Relaxed surfaces of TiSi2 (Cmcm)

Miller indices refer to the conventional cell with roughly a = 3.5 Å, b = 13.5 Å, c = 3.6 Å. A slab's termination, or an adsorbate's site, needn't be the most stable one. Unless it was free, the lattice is the bulk crystal's, which may come from another functional.

A (010) slab (8 Si and 4 Ti atoms), relaxed in r2SCAN:
12
Lattice="3.5262 0 0 0 3.5667 0 0 0 26.6342" pbc="T T F"
Si 0 0.892 7.48
Ti 1.763 2.675 7.967
Si 1.763 0.892 9.932
Si 0 2.675 9.938
Ti 0 0.892 11.933
Si 1.763 2.675 12.527
Si 1.763 0.892 14.107
Ti 0 2.675 14.702
Si 0 0.892 16.697
Si 1.763 2.675 16.703
Ti 1.763 0.892 18.667
Si 0 2.675 19.154

A (131) slab (20 Si and 10 Ti atoms), relaxed in r2SCAN:
30
Lattice="5.0155 0 0 -1.2969 7.7316 0 0 0 23.7922" pbc="T T F"
Si 3.089 2.843 7.196
Si 4.417 0.899 7.447
Si -0.653 5.676 7.436
Ti 1.919 0.344 7.514
Si 1.849 5.689 7.452
Ti 0.599 3.315 7.733
Si 0.61 1.519 9.5
Ti 3.111 6.844 9.594
Si -0.644 4.495 9.674
Si 1.867 4.484 9.664
Ti 3.146 2.116 9.807
Si 0.6 7.28 9.868
Si 3.14 0.384 11.734
Ti 0.607 5.604 11.788
Si 4.377 3.243 11.888
Si 1.878 3.269 11.904
Ti 0.632 0.907 12.004
Si 3.115 6.128 12.059
Si -0.658 6.963 13.924
Ti 3.109 4.395 13.985
Si 1.884 2.017 14.118
Si 4.388 2.028 14.128
Ti 1.848 7.399 14.198
Si 0.629 4.993 14.293
Ti 0.641 3.196 16.059
Si 4.406 0.822 16.341
Si 1.838 5.613 16.345
Ti -0.68 6.168 16.278
Si 1.893 0.836 16.356
Si 3.167 3.669 16.596

A (021) slab (20 Si and 10 Ti atoms), relaxed in r2SCAN:
30
Lattice="3.5262 0 0 -1.7631 7.6388 0 0 0 29.629" pbc="T T F"
Si 0 5.177 7.375
Si 1.763 1.001 7.666
Ti 1.764 3.531 8.418
Ti 1.763 6.747 8.654
Si -0.001 1.713 9.187
Si 0 4.958 9.677
Si 0 7.202 10.449
Si 1.763 2.585 10.856
Ti 1.763 5.173 11.539
Ti 0 0.832 11.823
Si 0 3.396 12.439
Si 0 6.571 12.78
Si 1.763 1.13 13.665
Si 1.763 4.245 14.025
Ti 1.763 6.824 14.668
Ti 0 2.48 14.961
Si 0 5.06 15.604
Si 1.763 0.536 15.964
Si 1.763 2.734 16.849
Si 1.763 5.908 17.19
Ti 0 0.834 17.806
Ti 0 4.131 18.09
Si 0 6.719 18.773
Si 1.763 2.102 19.18
Si 1.763 4.346 19.952
Si 1.764 7.592 20.442
Ti 0 2.557 20.975
Ti -0.001 5.773 21.211
Si 1.763 0.665 21.963
Si 1.763 4.127 22.254

A (130) slab (20 Si and 10 Ti atoms), relaxed in r2SCAN:
30
Lattice="3.5667 0 0 0 8.5794 0 0 0 27.1881" pbc="T T F"
Si 0.892 5.812 7.29
Si 0.892 0.542 7.384
Ti 0.892 3.249 7.667
Si 2.675 1.613 8.44
Ti 2.675 7.49 8.569
Si 2.675 4.86 8.662
Si 0.892 3.76 10.143
Ti 0.892 1.089 10.28
Si 0.892 6.836 10.266
Si 2.675 8.085 11.258
Ti 2.675 5.317 11.37
Si 2.675 2.647 11.502
Si 0.892 1.581 12.902
Ti 0.892 7.504 13.043
Si 0.892 4.695 13.115
Ti 2.675 3.133 14.145
Si 2.675 5.942 14.073
Si 2.675 0.477 14.286
Si 0.892 7.99 15.686
Ti 0.892 5.32 15.818
Si 0.892 2.552 15.93
Ti 2.675 0.969 16.908
Si 2.675 3.802 16.923
Si 2.675 6.878 17.045
Si 0.892 5.777 18.526
Ti 0.892 3.148 18.619
Si 0.892 0.445 18.748
Ti 2.675 7.388 19.521
Si 2.675 1.516 19.804
Si 2.675 4.825 19.898

A (111) slab (40 Si and 20 Ti atoms), relaxed in r2SCAN:
60
Lattice="5.0155 0 0 2.4791 13.7408 0 0 0 27.029" pbc="T T F"
Si 1.859 3.814 7.545
Si 4.366 3.893 7.565
Si 0.601 1.174 7.986
Si 1.868 7.959 7.998
Ti 3.139 1.753 8.333
Ti 4.378 8.444 8.322
Si 3.169 6.088 8.725
Si 4.408 13.126 8.833
Ti 5.679 5.596 8.991
Ti 6.916 12.621 9.041
Si 3.123 10.339 9.621
Si 5.651 10.336 9.596
Si 1.891 3.423 9.925
Si 4.404 3.403 9.92
Si 4.356 7.415 10.547
Si 3.136 0.604 10.597
Ti 0.656 1.238 10.721
Ti 1.877 8.083 10.67
Ti 3.152 5.159 11.428
Ti 4.404 12.064 11.388
Si 5.668 5.727 11.543
Si 6.913 12.615 11.535
Si 3.15 9.85 12.15
Si 5.654 9.864 12.153
Si 1.903 2.953 12.375
Si 4.409 2.976 12.382
Si 1.909 7.085 13.035
Si 0.664 0.215 13.072
Ti 4.416 7.653 13.119
Ti 3.179 0.795 13.181
Ti 6.909 11.573 13.849
Ti 5.673 4.715 13.91
Si 3.164 5.283 13.994
Si 4.408 12.152 13.957
Si 5.679 9.392 14.647
Si 3.17 9.415 14.654
Si 1.923 2.517 14.879
Si 4.434 2.504 14.876
Si 4.42 6.641 15.486
Si 5.655 13.494 15.494
Ti 0.669 0.304 15.641
Ti 1.921 7.209 15.601
Ti 4.416 11.13 16.308
Ti 3.196 4.285 16.359
Si 6.953 11.764 16.432
Si 5.733 4.952 16.482
Si 3.182 8.945 17.104
Si 5.684 8.965 17.109
Si 1.95 2.029 17.408
Si 4.437 2.031 17.434
Ti 4.409 6.771 18.038
Ti 5.652 13.488 17.988
Si 3.144 12.983 18.196
Si 1.904 6.28 18.304
Ti 5.711 3.924 18.707
Ti 1.934 10.615 18.696
Si 3.205 4.409 19.031
Si 4.472 11.193 19.043
Si 5.723 8.475 19.464
Si 3.213 8.554 19.484

A (151) slab (24 Si and 12 Ti atoms), relaxed in r2SCAN:
36
Lattice="5.0155 0 0 1.1822 9.2158 0 0 0 25.5753" pbc="T T F"
Si 5.585 5.859 7.449
Ti 3.083 5.707 7.917
Si 1.83 8.005 8.188
Si 4.353 8.011 8.19
Ti 1.927 1.043 8.743
Si 4.467 1.577 8.773
Si 3.046 3.408 8.915
Ti 0.588 4.041 9.541
Si 1.84 6.342 10.06
Si 4.354 6.334 10.051
Ti 5.581 8.653 10.509
Si 0.618 1.819 10.915
Si 3.07 9.013 10.891
Ti 3.134 2.296 11.392
Si 1.856 4.583 11.847
Si 4.362 4.606 11.865
Ti 3.088 6.912 12.37
Si 5.588 7.347 12.707
Si 3.146 0.163 12.869
Ti 0.63 0.598 13.205
Si 1.863 2.927 13.728
Si 4.372 2.904 13.711
Ti 5.6 5.214 14.183
Si 3.101 5.691 14.661
Si 1.831 7.713 14.684
Ti 4.335 8.073 15.067
Si 1.879 1.168 15.515
Si 4.38 1.176 15.525
Ti 3.131 3.469 16.035
Si 0.673 4.102 16.66
Si 4.267 5.933 16.802
Ti 1.792 6.467 16.832
Si 3.071 8.721 17.387
Si 5.564 8.714 17.385
Ti 0.636 1.803 17.659
Si 3.149 1.651 18.126

A (101) slab (36 Si and 18 Ti atoms), relaxed in r2SCAN:
54
Lattice="5.0155 0 0 0 13.51 0 0 0 24.7304" pbc="T T F"
Si 4.394 7.552 7.266
Si 1.887 12.713 7.266
Si 4.392 3.314 7.483
Si 1.885 3.441 7.483
Ti 1.893 8.099 7.5
Ti 4.401 12.166 7.5
Si 3.201 0.885 8.313
Si 0.693 5.87 8.313
Si 0.649 10.137 8.497
Si 3.157 10.128 8.497
Ti 0.697 1.394 8.624
Ti 3.205 5.361 8.624
Si 1.929 3.365 9.888
Si 4.437 3.39 9.888
Si 1.878 7.454 9.867
Ti 4.413 8.105 9.88
Ti 1.905 12.16 9.88
Si 4.386 12.811 9.867
Si 0.685 0.795 11.123
Ti 3.182 1.394 11.096
Ti 0.674 5.361 11.096
Si 3.193 5.96 11.123
Si 0.668 10.126 11.073
Si 3.176 10.139 11.073
Si 1.931 3.387 12.365
Si 4.439 3.368 12.365
Si 4.439 7.572 12.365
Ti 1.931 8.13 12.365
Ti 4.439 12.135 12.365
Si 1.931 12.693 12.365
Si 3.177 0.795 13.608
Ti 0.68 1.394 13.634
Ti 3.188 5.361 13.634
Si 0.669 5.96 13.608
Si 0.686 10.139 13.657
Si 3.194 10.126 13.657
Si 1.933 3.365 14.842
Si 4.441 3.39 14.842
Si 1.984 7.454 14.863
Ti 4.464 8.105 14.851
Ti 1.957 12.16 14.851
Si 4.492 12.811 14.863
Ti 3.165 1.394 16.107
Ti 0.657 5.361 16.107
Si 0.705 10.128 16.233
Si 3.213 10.137 16.233
Si 0.661 0.885 16.418
Si 3.169 5.87 16.418
Si 4.485 3.314 17.247
Si 1.977 3.441 17.247
Ti 1.969 8.099 17.231
Ti 4.476 12.166 17.231
Si 4.483 7.552 17.464
Si 1.975 12.713 17.464

A (150) slab (20 Si and 10 Ti atoms), relaxed in r2SCAN:
30
Lattice="3.5667 0 0 0 11.106 0 0 0 24.5297" pbc="T T F"
Si 0.892 6.581 7.181
Si 2.675 2.265 7.521
Ti 2.675 4.801 7.984
Ti 0.892 9.201 8.167
Si 0.892 0.768 8.343
Si 2.675 7.422 8.441
Si 0.892 3.622 9.3
Si 2.675 10.476 9.559
Ti 2.675 1.942 10.136
Ti 0.892 6.479 10.129
Si 2.675 4.664 10.624
Si 0.892 9.083 10.694
Si 0.892 0.889 11.651
Si 2.675 7.639 11.729
Ti 0.892 3.665 12.218
Ti 2.675 10.24 12.312
Si 0.892 6.265 12.801
Si 2.675 1.91 12.879
Si 2.675 4.822 13.835
Si 0.892 9.24 13.906
Ti 0.892 0.857 14.394
Ti 2.675 7.425 14.401
Si 0.892 3.429 14.97
Si 2.675 10.282 15.229
Si 0.892 6.483 16.089
Si 2.675 2.031 16.187
Ti 2.675 4.704 16.363
Ti 0.892 9.104 16.546
Si 0.892 0.534 17.009
Si 2.675 7.324 17.349
